Relaxed structures from a DFT study of an O vacancy holding one H in amorphous In-Ga-Zn oxide (In:Ga:Zn = 2:1:1)

They can include metastable forms and reference structures, such as a clean host or a free molecule. Learned potentials proposed many of the starting structures, and made any amorphous part.

A periodic cell (Ga18HIn36O98Zn18, charge +1), relaxed in r2SCAN:
171
Lattice="13.1053 0 0 0 13.1053 0 0 0 13.1053" pbc="T T T"
O 4.94 11.362 0.087
O 2.144 2.154 0.212
O 2.38 5.52 0.212
O 8.956 4.325 0.437
O 10.54 6.696 0.363
In 2.861 11.214 0.426
In 11.089 4.59 0.482
Zn 11.897 11.835 0.464
O 6.49 0.492 0.563
Ga 1.041 0.724 0.644
O 12.328 0.998 0.553
In 8.566 13.088 0.604
In 4.461 5.535 0.778
In 8.04 6.291 0.82
O 1.683 9.459 0.88
Ga 9.009 9.781 0.875
O 7.767 8.38 1.024
In 5.718 2.373 1.062
In 1.001 6.713 1.317
O 4.887 8.66 1.58
O 10.314 12.393 1.556
O 12.646 5.335 1.696
O 6.247 5.745 1.882
In 5.476 12.152 2.032
In 10.965 1.304 2.149
O 8.889 1.528 2.083
O 12.646 11.197 2.07
Ga 0.402 9.657 2.246
O 4.375 1.245 2.263
In 2.616 2.546 2.259
O 12.69 8.05 2.29
O 1.583 0.296 2.382
O 10.892 3.42 2.393
O 3.549 11.16 2.427
O 3.905 4.221 2.493
In 10.671 7.605 2.506
O 9.871 9.562 2.5
O 7.03 10.796 2.499
O 6.867 3.043 2.604
In 8.836 3.815 2.588
O 9.21 6.054 2.745
O 2.506 7.122 2.673
O 0.571 2.754 2.77
In 6.595 8.766 2.799
In 3.311 9.008 2.913
In 10.92 11.295 3.301
In 12.583 4.299 3.48
Zn 7.635 1.394 3.599
Zn 3.125 5.615 3.627
O 6.289 0.075 3.705
Zn 2.298 12.011 3.684
In 5.859 4.476 3.754
O 1.482 9.826 3.809
O 11.609 0.434 3.933
In 0.497 1.107 4.121
Ga 4.632 1.165 4.171
Zn 7.622 11.635 4.157
O 2.716 2.022 4.378
O 6.972 7.605 4.448
O 4.812 9.12 4.357
O 7.897 4.505 4.651
O 10.346 7.845 4.694
O 9.435 11.727 4.682
O 4.685 5.835 4.754
O 3.905 12.667 4.844
O 1.743 5 4.899
In 8.655 6.487 4.865
O 8.834 1.751 5.013
O 5.419 2.625 5.01
O 11.998 10.415 5.018
O 11.575 5.073 5.056
Zn 10.092 0.367 5.302
Ga 5.174 7.525 5.336
Ga 0.401 9.354 5.298
O 1.14 12.561 5.272
Zn 4.76 10.846 5.395
O 0.221 2.711 5.582
Ga 2.022 3.262 5.56
O 0.382 7.508 5.658
Zn 10.384 9.584 5.734
O 6.634 10.951 5.664
Ga 1.899 6.431 6.089
O 3.157 7.736 6.068
In 8.135 3.171 6.336
In 11.511 6.86 6.26
In 11.947 3.798 6.676
In 2.838 12.816 6.705
O 9.502 6.333 6.849
Zn 4.876 2.526 6.9
O 3.565 10.871 6.883
In 12.872 12.051 6.874
O 11.021 0.067 7.021
O 5.812 7.319 7.014
O 0.779 10.133 6.957
O 2.914 2.936 7.072
Ga 7.552 10.69 7.147
O 10.045 3.229 7.248
O 9.353 10.277 7.197
O 11.284 8.605 7.422
In 2.589 9.148 7.505
O 6.799 2.045 7.552
O 1.126 0.359 7.821
O 4.417 0.607 7.845
O 2.065 5.45 7.774
Zn 6.304 0.236 7.939
O 7.491 4.638 7.887
O 12.231 5.554 7.882
Zn 5.777 5.665 7.886
Zn 10.678 1.709 8.168
O 7.779 12.231 8.191
O 4.919 4.002 8.399
Ga 8.941 5.616 8.451
Zn 5.509 8.47 8.501
O 7.033 9.592 8.513
In 10.015 11.984 8.53
O 12.41 2.787 8.611
O 1.106 7.959 8.619
Ga 3.057 3.99 8.658
Ga 0.667 6.213 8.724
In 9.585 8.711 8.748
O 12.142 11.359 8.83
In 12.654 9.283 8.935
Ga 0.762 1.691 9.035
Zn 6.647 3.252 9.111
O 3.82 9.088 9.167
O 8.331 7.191 9.309
Zn 3.463 0.533 9.567
O 10.013 0.763 9.678
O 2.341 2.465 9.658
O 5.554 6.725 9.687
O 9.744 4.817 9.909
O 2.447 11.954 9.873
In 11.71 4.333 9.963
O 9.348 10.536 9.952
O 11.214 8.178 10.082
Ga 3.63 10.586 10.183
In 7.245 10.843 10.207
O 0.306 5.43 10.333
O 5.225 11.463 10.328
O 3.253 4.756 10.514
O 0.101 0.931 10.566
Ga 8.528 1.221 10.737
O 7.642 2.817 10.652
Ga 4.065 6.472 10.748
H 2.627 7.223 10.704
Ga 7.083 7.248 10.697
In 0.427 11.967 10.669
O 0.47 9.876 10.883
O 7.414 12.894 10.887
O 4.319 1.214 11.148
O 6.712 8.994 11.263
Zn 8.534 4.331 11.515
Zn 1.615 5.771 11.623
In 11.478 1.264 11.695
In 3.253 2.913 11.696
Zn 10.092 10.951 11.658
O 11.611 12.145 11.727
O 11.543 3.449 11.863
O 7.64 6.024 11.887
O 3.231 9.709 11.871
In 5.578 12.899 11.85
In 11.463 7.924 12.079
Ga 1.487 8.989 12.096
O 9.487 1.244 12.32
O 4.815 6.957 12.353
O 0.465 7.479 12.441
In 5.267 9.029 12.734
O 1.357 12.315 12.717
O 4.838 3.657 12.882
O 10.62 9.586 12.936
O 8.434 11.156 12.864

A periodic cell (Ga18HIn36O98Zn18, charge +1), relaxed in HSE06:
171
Lattice="13.1053 0 0 0 13.1053 0 0 0 13.1053" pbc="T T T"
O 4.911 11.39 0.101
O 2.134 2.172 0.235
O 2.386 5.54 0.203
O 8.958 4.343 0.415
O 10.571 6.685 0.351
In 2.855 11.215 0.441
In 11.087 4.596 0.459
Zn 11.904 11.881 0.496
O 6.495 0.484 0.567
O 12.325 1.009 0.574
In 8.572 13.098 0.617
Ga 1.042 0.74 0.672
In 4.453 5.5 0.77
In 8.015 6.284 0.805
O 1.663 9.483 0.877
Ga 9.007 9.759 0.854
O 7.772 8.362 1.033
In 5.705 2.344 1.071
In 1.004 6.707 1.308
O 12.676 5.301 1.645
O 4.883 8.692 1.573
O 10.312 12.415 1.581
O 6.237 5.733 1.857
In 5.473 12.128 2.033
O 8.889 1.545 2.083
O 12.62 11.168 2.082
In 10.957 1.309 2.171
O 4.35 1.258 2.257
In 2.606 2.563 2.281
O 12.678 8.031 2.266
Ga 0.39 9.64 2.255
O 1.555 0.315 2.412
O 10.878 3.429 2.36
O 3.536 11.159 2.435
In 8.824 3.819 2.539
O 3.888 4.234 2.494
In 10.66 7.607 2.493
O 9.87 9.549 2.475
O 7 10.78 2.529
O 6.863 3.055 2.577
O 9.207 6.05 2.718
O 2.494 7.14 2.665
O 0.578 2.776 2.825
In 6.588 8.758 2.784
In 3.309 9.011 2.917
In 10.896 11.267 3.294
In 12.547 4.312 3.432
Zn 7.622 1.419 3.605
Zn 3.126 5.64 3.634
O 6.279 0.083 3.672
In 5.855 4.468 3.739
Zn 2.289 12.03 3.69
O 1.473 9.807 3.807
O 11.613 0.474 3.942
In 0.49 1.124 4.157
Ga 4.622 1.167 4.155
Zn 7.6 11.638 4.175
O 2.72 2.029 4.386
O 6.987 7.618 4.435
O 4.803 9.109 4.356
O 7.9 4.497 4.63
O 4.714 5.85 4.721
O 10.341 7.809 4.679
O 9.428 11.731 4.661
In 8.652 6.476 4.835
O 3.901 12.677 4.842
O 1.783 5.005 4.929
O 8.805 1.717 5.041
O 5.413 2.628 4.981
O 11.624 5.054 5.049
O 11.97 10.346 4.962
Zn 10.1 0.355 5.301
Ga 5.194 7.525 5.328
Ga 0.385 9.343 5.291
O 1.13 12.578 5.3
Zn 4.752 10.837 5.401
Ga 2.034 3.267 5.572
O 0.258 2.68 5.654
O 0.378 7.502 5.674
O 6.618 10.99 5.7
Zn 10.392 9.548 5.754
Ga 1.897 6.429 6.116
O 3.15 7.731 6.094
In 11.511 6.842 6.247
In 8.172 3.185 6.325
In 11.971 3.792 6.674
In 2.85 12.827 6.696
O 9.513 6.287 6.806
Zn 4.891 2.549 6.884
O 0.748 10.132 6.948
O 3.517 10.872 6.855
In 12.906 12.072 6.929
O 11.038 0.04 7.025
O 5.806 7.329 7.01
O 2.943 2.951 7.076
O 10.078 3.199 7.216
O 9.345 10.255 7.208
Ga 7.553 10.69 7.164
O 11.273 8.574 7.433
O 6.804 2.071 7.517
In 2.563 9.154 7.495
O 4.427 0.592 7.838
O 2.063 5.447 7.801
Zn 6.332 0.257 7.884
O 1.16 0.357 7.854
O 7.516 4.646 7.879
O 12.242 5.544 7.864
Zn 5.806 5.677 7.891
Zn 10.7 1.692 8.166
O 7.797 12.241 8.176
O 4.932 4.02 8.406
Ga 8.958 5.636 8.431
Zn 5.481 8.478 8.495
O 6.99 9.622 8.527
In 10.01 11.98 8.525
O 12.416 2.784 8.629
O 1.088 7.961 8.613
Ga 3.072 3.987 8.666
Ga 0.657 6.214 8.727
In 9.611 8.731 8.777
O 12.137 11.348 8.839
In 12.654 9.287 8.933
Ga 0.767 1.692 9.056
Zn 6.669 3.255 9.089
O 3.794 9.119 9.147
O 8.346 7.215 9.287
Zn 3.479 0.526 9.565
O 10 0.748 9.662
O 2.343 2.468 9.669
O 5.567 6.739 9.693
O 9.77 4.844 9.885
O 2.447 11.961 9.916
In 11.717 4.321 9.963
O 9.332 10.549 9.955
O 11.227 8.211 10.098
Ga 3.62 10.587 10.197
In 7.23 10.846 10.212
O 0.285 5.446 10.338
O 5.219 11.445 10.368
O 3.268 4.733 10.533
O 0.085 0.923 10.571
O 7.673 2.811 10.626
Ga 8.53 1.202 10.731
H 2.653 7.201 10.678
Ga 7.101 7.27 10.682
In 0.434 11.973 10.702
Ga 4.09 6.436 10.754
O 0.488 9.892 10.878
O 7.398 12.889 10.885
O 4.316 1.202 11.163
O 6.705 8.997 11.282
Zn 8.542 4.342 11.485
Zn 1.624 5.794 11.605
In 11.482 1.261 11.716
In 3.254 2.891 11.709
Zn 10.095 10.96 11.664
O 11.622 12.147 11.75
O 11.526 3.442 11.854
O 7.663 6.046 11.866
O 3.232 9.698 11.883
In 5.575 12.895 11.861
In 11.474 7.915 12.08
Ga 1.477 9.008 12.109
O 9.492 1.212 12.308
O 4.816 6.932 12.361
O 0.472 7.494 12.441
In 5.234 9.001 12.721
O 1.363 12.332 12.751
O 4.831 3.626 12.897
O 10.587 9.553 12.903
O 8.447 11.17 12.893

A periodic cell (Ga18HIn36O98Zn18, net moment 1 μB), relaxed in r2SCAN:
171
Lattice="13.1053 0 0 0 13.1053 0 0 0 13.1053" pbc="T T T"
O 4.944 11.377 0.039
O 2.132 2.137 0.201
In 2.843 11.197 0.339
O 9.004 4.31 0.447
O 2.275 5.467 0.421
O 10.428 6.773 0.446
Zn 11.707 11.574 0.397
O 6.479 0.53 0.519
O 12.322 1.173 0.54
In 11.108 4.648 0.486
In 8.573 0.053 0.561
Ga 0.992 0.717 0.648
In 4.407 5.584 0.836
In 8.104 6.31 0.856
O 1.744 9.405 0.861
In 5.692 2.401 1.032
O 7.792 8.398 1.037
Ga 8.938 9.879 0.967
In 0.92 6.762 1.499
O 4.881 8.664 1.508
O 10.294 12.399 1.555
O 12.474 5.48 1.858
O 6.238 5.809 1.884
O 12.65 11.22 2
In 5.505 12.111 1.969
In 10.963 1.295 2.133
O 8.879 1.543 2.05
O 4.355 1.287 2.241
In 2.605 2.592 2.234
Ga 0.443 9.705 2.208
O 1.544 0.327 2.384
O 10.89 3.4 2.409
O 3.548 11.195 2.359
O 3.906 4.254 2.537
O 12.697 8.145 2.491
O 9.908 9.589 2.521
O 7.075 10.746 2.453
O 6.858 3.068 2.57
In 8.846 3.817 2.601
In 10.685 7.602 2.578
O 2.539 7.14 2.719
O 0.582 2.83 2.766
O 9.193 6.045 2.798
In 6.568 8.704 2.771
In 3.31 9.046 2.842
In 10.971 11.319 3.31
Zn 7.58 1.38 3.53
In 12.521 4.284 3.547
Zn 2.265 12.015 3.64
O 6.266 0.026 3.652
In 5.862 4.492 3.749
Zn 3.102 5.627 3.705
O 1.511 9.912 3.78
O 11.605 0.434 3.925
In 0.493 1.152 4.111
Ga 4.602 1.157 4.134
Zn 7.655 11.588 4.123
O 4.779 9.105 4.327
O 2.706 2.057 4.365
O 6.961 7.608 4.463
O 7.885 4.487 4.667
O 10.344 7.854 4.734
O 9.459 11.672 4.701
O 4.691 5.829 4.779
O 3.874 12.656 4.825
In 8.655 6.485 4.907
O 8.777 1.678 4.953
O 5.434 2.583 4.994
O 1.743 5.069 4.995
O 11.497 5.109 5.073
O 12.006 10.45 5.053
Zn 10.077 0.356 5.294
Ga 0.436 9.389 5.283
Zn 4.742 10.861 5.328
O 1.128 12.608 5.25
Ga 5.148 7.528 5.355
O 0.187 2.775 5.537
Ga 2.001 3.301 5.551
O 0.389 7.551 5.626
O 6.619 10.877 5.572
Zn 10.335 9.615 5.693
Ga 1.863 6.51 6.212
O 3.176 7.802 6.173
In 8.132 3.088 6.307
In 11.557 6.875 6.333
In 11.918 3.828 6.704
In 2.79 12.834 6.687
Zn 4.875 2.472 6.876
O 9.489 6.412 6.878
O 0.921 10.252 6.858
In 12.839 12.024 6.857
O 2.896 2.899 7.046
O 5.846 7.213 6.999
O 3.729 10.95 6.977
O 10.976 13.103 7.007
O 10.046 3.089 7.148
Ga 7.358 10.479 7.125
O 9.177 10.1 7.178
O 11.368 8.688 7.421
O 6.805 1.965 7.554
In 2.684 9.293 7.594
O 1.07 0.381 7.791
O 4.374 0.62 7.827
O 2.146 5.455 7.815
Zn 5.872 5.533 7.798
Zn 6.248 0.165 7.915
O 7.579 4.552 7.867
O 12.124 5.516 7.885
Zn 10.717 1.685 8.204
O 7.641 12.051 8.152
O 4.938 3.929 8.382
Ga 9.001 5.582 8.446
O 1.149 8.105 8.44
O 6.528 9.556 8.465
In 9.905 11.914 8.45
O 12.396 2.802 8.648
Ga 3.066 3.948 8.611
Zn 5.307 8.102 8.601
In 9.702 8.66 8.715
O 12.1 11.314 8.834
Ga 0.724 1.689 9.037
In 12.673 9.263 9.023
Zn 6.677 3.198 9.099
Ga 1.794 6.612 9.22
O 8.444 7.204 9.296
O 3.544 7.42 9.425
Zn 3.432 0.605 9.558
O 9.903 0.668 9.572
O 2.318 2.476 9.654
O 5.938 6.412 9.72
In 11.921 4.649 9.836
O 9.842 4.799 9.886
O 9.229 10.477 9.901
O 2.343 12.089 9.916
Ga 3.486 10.674 10.103
In 7.106 10.802 10.075
O 11.217 8.197 10.157
O 0.57 5.714 10.302
O 5.117 11.495 10.261
O 3.249 4.783 10.504
O 0.068 0.935 10.574
Ga 8.512 1.2 10.681
O 7.67 2.826 10.651
Ga 4.364 6.263 10.657
Ga 7.275 7.254 10.712
In 0.323 11.952 10.721
O 7.387 12.866 10.829
O 0.484 9.836 10.945
O 4.347 1.274 11.12
O 6.692 8.962 11.219
H 2.246 7.466 11.38
Zn 8.643 4.335 11.485
Zn 9.93 11.031 11.591
In 11.512 1.409 11.715
In 3.217 2.929 11.695
O 11.51 12.192 11.72
O 11.682 3.66 11.796
O 3.256 9.776 11.779
In 5.565 12.911 11.811
Zn 1.476 5.798 11.907
O 7.787 6.049 11.928
Ga 1.521 8.763 12.043
O 9.502 1.299 12.249
In 11.361 8.02 12.178
O 4.707 6.925 12.318
In 5.187 9.011 12.636
O 0.204 7.498 12.716
O 1.311 12.319 12.722
O 4.776 3.714 12.898
O 8.373 11.215 12.894
O 10.586 9.76 12.963

A periodic cell (Ga18HIn36O98Zn18, net moment 1 μB), relaxed in HSE06:
171
Lattice="13.1053 0 0 0 13.1053 0 0 0 13.1053" pbc="T T T"
O 4.91 11.417 0.054
O 2.127 2.155 0.22
O 9.012 4.328 0.43
O 2.311 5.512 0.411
In 2.835 11.192 0.357
Zn 11.686 11.563 0.42
O 6.49 0.527 0.522
In 11.108 4.655 0.462
O 10.448 6.775 0.456
In 8.582 0.071 0.576
O 12.329 1.199 0.564
Ga 0.995 0.729 0.674
In 4.43 5.54 0.803
In 8.102 6.311 0.839
O 1.723 9.415 0.861
In 5.682 2.371 1.042
Ga 8.938 9.877 0.961
O 7.81 8.388 1.056
In 0.928 6.764 1.481
O 4.875 8.681 1.496
O 10.298 12.424 1.573
O 12.553 5.401 1.767
O 6.246 5.789 1.847
O 12.626 11.186 2.017
In 5.499 12.091 1.971
In 10.965 1.304 2.148
O 8.887 1.559 2.056
O 4.333 1.297 2.239
Ga 0.426 9.679 2.221
In 2.597 2.602 2.254
O 1.522 0.334 2.411
O 10.876 3.412 2.387
O 3.537 11.182 2.369
O 6.857 3.074 2.546
O 3.9 4.258 2.524
O 12.668 8.114 2.457
O 9.898 9.605 2.516
O 7.039 10.732 2.474
In 8.836 3.824 2.558
In 10.649 7.635 2.58
O 2.488 7.17 2.749
O 0.591 2.833 2.821
O 9.195 6.046 2.782
In 6.558 8.701 2.754
In 3.305 9.045 2.844
In 10.957 11.321 3.32
Zn 7.569 1.401 3.539
In 12.499 4.297 3.493
O 6.255 0.034 3.622
Zn 2.253 12.019 3.647
In 5.857 4.475 3.733
Zn 3.107 5.644 3.685
O 1.493 9.893 3.782
O 11.609 0.461 3.929
In 0.491 1.159 4.143
Ga 4.59 1.155 4.123
Zn 7.633 11.587 4.134
O 4.768 9.094 4.324
O 2.712 2.058 4.371
O 6.971 7.619 4.442
O 7.882 4.479 4.646
O 4.715 5.844 4.731
O 10.333 7.831 4.729
O 9.445 11.696 4.679
O 3.87 12.659 4.824
In 8.644 6.474 4.88
O 8.746 1.655 4.98
O 5.425 2.584 4.968
O 1.782 5.066 5.004
O 11.977 10.407 5.021
O 11.561 5.096 5.061
Zn 10.081 0.357 5.296
Ga 5.167 7.524 5.337
Ga 0.411 9.38 5.278
Zn 4.734 10.851 5.34
O 1.121 12.617 5.278
O 0.221 2.738 5.599
Ga 2.011 3.301 5.558
O 6.608 10.89 5.598
O 0.379 7.548 5.659
Zn 10.348 9.577 5.724
Ga 1.863 6.5 6.212
O 3.163 7.796 6.191
In 8.162 3.104 6.3
In 11.549 6.853 6.332
In 11.938 3.816 6.691
In 2.799 12.841 6.68
O 9.495 6.354 6.828
Zn 4.881 2.491 6.865
O 0.88 10.246 6.85
In 12.861 12.041 6.904
O 2.918 2.919 7.049
O 5.834 7.213 6.986
O 3.686 10.946 6.967
O 10.992 13.083 7.01
O 10.077 3.063 7.112
Ga 7.365 10.48 7.136
O 9.183 10.104 7.193
O 6.807 1.989 7.524
O 11.346 8.647 7.452
In 2.642 9.299 7.566
O 1.098 0.372 7.819
O 4.378 0.612 7.817
O 2.138 5.457 7.825
Zn 5.899 5.54 7.803
Zn 6.268 0.188 7.872
O 7.602 4.555 7.86
O 12.118 5.493 7.872
Zn 10.735 1.677 8.202
O 7.637 12.052 8.152
O 4.945 3.944 8.387
Ga 9.018 5.598 8.427
In 9.898 11.918 8.444
O 1.149 8.139 8.488
O 6.526 9.561 8.47
Ga 3.074 3.951 8.619
Zn 5.298 8.101 8.588
O 12.403 2.796 8.656
In 9.706 8.695 8.758
O 12.089 11.305 8.84
In 12.661 9.271 9.04
Ga 0.729 1.687 9.052
Zn 6.692 3.201 9.081
Ga 1.788 6.621 9.216
O 8.451 7.221 9.269
O 3.542 7.397 9.431
O 9.87 0.659 9.539
Zn 3.441 0.595 9.553
O 2.32 2.474 9.66
O 5.946 6.424 9.717
In 11.934 4.636 9.821
O 9.866 4.83 9.864
O 9.212 10.501 9.908
O 2.342 12.086 9.948
Ga 3.481 10.676 10.125
In 7.09 10.81 10.068
O 11.208 8.245 10.195
O 0.573 5.708 10.298
O 5.115 11.481 10.29
O 3.265 4.757 10.518
O 0.049 0.929 10.576
O 7.697 2.822 10.629
Ga 4.37 6.244 10.643
Ga 8.512 1.186 10.678
Ga 7.282 7.269 10.694
In 0.334 11.96 10.758
O 7.375 12.864 10.836
O 0.49 9.857 10.954
O 4.342 1.256 11.13
O 6.685 8.965 11.229
H 2.255 7.489 11.366
Zn 8.654 4.349 11.453
Zn 9.929 11.049 11.598
In 11.527 1.415 11.748
In 3.224 2.903 11.701
O 11.523 12.196 11.742
O 11.662 3.655 11.783
O 3.261 9.772 11.798
In 5.566 12.907 11.822
Zn 1.495 5.825 11.898
O 7.826 6.079 11.908
Ga 1.513 8.777 12.048
O 9.515 1.27 12.236
In 11.367 8.026 12.202
O 4.728 6.897 12.304
In 5.16 8.974 12.618
O 0.209 7.507 12.707
O 1.325 12.337 12.75
O 4.784 3.673 12.899
O 8.387 11.237 12.925
O 10.575 9.757 12.96

A periodic cell (Ga18HIn36O98Zn18, charge -1), relaxed in r2SCAN:
171
Lattice="13.1053 0 0 0 13.1053 0 0 0 13.1053" pbc="T T T"
O 4.822 11.395 0.136
O 2.076 2.092 0.261
O 10.575 6.714 0.318
Zn 11.615 11.317 0.384
O 6.43 0.532 0.493
O 12.309 1.055 0.494
In 2.795 10.945 0.487
O 8.918 4.322 0.59
In 11.046 4.592 0.552
Ga 0.98 0.624 0.691
Ga 8.893 9.756 0.693
In 8.443 12.931 0.654
In 7.88 6.2 0.856
In 5.723 2.437 1.049
In 4.177 5.647 0.978
O 7.744 8.314 1.04
In 0.993 6.921 1.226
O 1.894 9.284 1.358
O 10.266 12.297 1.447
O 12.669 5.408 1.641
O 4.904 8.761 1.586
O 6.111 5.744 1.931
In 10.924 1.258 2.033
O 8.853 1.429 2.039
O 12.583 11.123 2.014
In 5.375 12.203 2.047
O 4.392 1.304 2.294
In 2.587 2.523 2.293
O 9.818 9.602 2.34
O 10.898 3.396 2.427
Ga 0.417 9.661 2.388
O 1.511 0.354 2.458
O 2.746 6.914 2.474
In 10.625 7.652 2.451
O 12.678 8.051 2.456
O 7.011 10.885 2.475
O 3.534 11.22 2.519
O 6.874 3.063 2.62
O 3.796 4.233 2.614
In 8.863 3.817 2.742
O 9.199 6.077 2.762
In 6.591 8.849 2.811
O 0.594 2.869 2.886
In 3.285 8.952 2.944
In 10.861 11.311 3.266
In 12.556 4.42 3.444
Zn 7.632 1.393 3.587
O 6.269 0.108 3.728
Zn 2.268 12.045 3.742
O 11.593 0.456 3.841
In 5.82 4.495 3.766
Zn 3.047 5.61 3.842
O 1.487 9.91 3.954
In 0.437 1.197 4.17
Ga 4.637 1.245 4.208
Zn 7.573 11.672 4.184
O 2.745 2.092 4.437
O 4.779 9.136 4.364
O 6.951 7.657 4.454
O 10.313 7.875 4.65
O 9.397 11.884 4.611
O 7.855 4.578 4.693
O 4.706 5.844 4.839
O 8.905 1.981 4.875
In 8.631 6.545 4.872
O 3.908 12.758 4.882
O 11.919 10.452 4.989
O 5.473 2.661 5.073
O 11.562 5.037 5.084
O 1.709 5.085 5.14
Zn 10.09 0.513 5.221
Ga 0.327 9.413 5.317
Zn 4.753 10.929 5.331
O 1.14 12.683 5.323
Ga 5.163 7.558 5.377
O 0.312 7.56 5.465
O 6.623 10.775 5.601
Ga 2.04 3.304 5.65
Zn 10.346 9.565 5.694
O 0.271 2.676 5.754
O 3.151 7.769 6.026
In 11.529 6.865 6.199
Ga 1.77 6.599 6.309
In 8.143 3.233 6.363
In 2.895 12.956 6.747
In 12.009 3.849 6.778
O 9.536 6.362 6.842
O 11.035 0.257 6.933
O 0.774 10.256 6.93
O 3.608 11.004 6.867
In 12.862 12.198 6.882
Zn 4.969 2.516 6.987
O 2.991 2.913 7.128
O 5.8 7.397 7.079
O 9.253 10.213 7.095
Ga 7.471 10.765 7.161
O 10.049 3.333 7.276
O 11.254 8.584 7.391
In 2.669 9.281 7.396
O 6.87 2.131 7.653
O 7.936 12.458 7.723
O 12.364 5.651 7.844
O 1.187 0.339 7.938
O 4.528 0.644 7.941
Zn 5.829 5.725 7.945
O 7.565 4.727 7.971
O 2.089 5.43 7.957
O 1.125 7.892 8.012
Zn 10.66 1.823 8.232
In 9.937 12.083 8.322
Zn 6.457 0.348 8.36
O 4.961 4.053 8.499
Ga 9.12 5.596 8.477
Zn 5.55 8.535 8.602
O 6.996 9.777 8.636
O 12.416 2.797 8.69
Ga 3.09 3.991 8.703
In 9.529 8.793 8.672
In 12.733 9.356 8.659
O 11.963 11.377 8.66
Ga 0.698 6.302 8.825
Ga 0.745 1.691 9.105
O 3.805 9.164 9.113
Zn 6.726 3.361 9.199
O 8.433 7.196 9.337
Zn 3.514 0.695 9.595
O 10.02 0.769 9.669
O 2.344 2.463 9.715
O 5.565 6.711 9.77
O 9.278 10.681 9.822
O 10.042 4.908 9.916
O 2.648 12.094 10.042
O 11.204 8.731 10.16
In 12.007 4.287 10.335
O 0.908 9.873 10.276
Ga 3.618 10.556 10.266
O 7.12 13.061 10.401
O 0.53 6.886 10.546
O 0.102 0.887 10.623
O 3.13 4.779 10.574
H 2.87 7.441 10.624
In 7.339 10.74 10.575
O 5.293 11.203 10.597
Ga 8.476 1.179 10.687
O 7.792 2.871 10.678
Ga 7.165 7.126 10.714
In 0.668 11.953 10.781
Ga 4.08 6.378 10.87
Zn 10.723 10.539 11.014
O 4.402 1.341 11.188
Ga 1.545 8.443 11.293
O 6.769 8.822 11.355
Zn 8.872 4.278 11.53
Zn 1.208 5.244 11.502
In 11.389 1.057 11.676
O 11.828 11.933 11.686
In 3.19 2.914 11.794
In 5.486 12.869 11.845
O 7.754 5.9 11.877
O 3.144 9.576 11.877
O 11.039 3.287 11.959
In 11.522 7.891 12.04
O 9.385 0.869 12.244
O 4.789 6.883 12.471
O 0.358 8.194 12.711
In 5.21 8.982 12.711
O 10.517 9.643 12.788
O 8.047 11.082 12.755
O 1.414 12.228 12.805
O 4.664 3.746 13.029
O 2.164 5.659 13.097
